Relaxed surfaces of Ga2SSe (P2/m)

Miller indices refer to the conventional cell with roughly a = 14.1 Å, b = 3.7 Å, c = 8.8 Å, beta = 124.3°. A slab's termination, or an adsorbate's site, needn't be the most stable one. Unless it was free, the lattice is the bulk crystal's, which may come from another functional.

A (001) slab (16 Ga, 8 S and 8 Se atoms), relaxed in r2SCAN+rVV10:
32
Lattice="3.6675 0 0 0 14.076 0 0 0 26.2211" pbc="T T F"
S 0 6.869 6.977
S 1.834 3.831 7.195
Se 1.834 10.222 7.587
Se 0 0.483 7.771
Ga 1.834 7.818 8.071
Ga 0 4.889 8.231
Ga 1.834 1.926 8.497
Ga 0 10.785 9.125
Ga 0 13.107 9.808
Ga 1.834 7.908 10.46
Ga 0 4.933 10.721
Ga 1.834 2.004 10.887
Se 0 9.354 11.173
Se 1.834 13.671 11.347
S 1.834 5.996 11.755
S 0 2.954 11.982
S 0 11.783 14.239
S 1.834 8.74 14.466
Se 1.834 1.066 14.874
Se 0 5.383 15.049
Ga 1.834 12.733 15.334
Ga 0 9.804 15.5
Ga 1.834 6.828 15.761
Ga 0 1.629 16.413
Ga 0 3.951 17.096
Ga 1.834 12.811 17.725
Ga 0 9.847 17.99
Ga 1.834 6.918 18.15
Se 0 0.177 18.45
Se 1.834 4.514 18.635
S 1.834 10.906 19.026
S 0 7.867 19.244
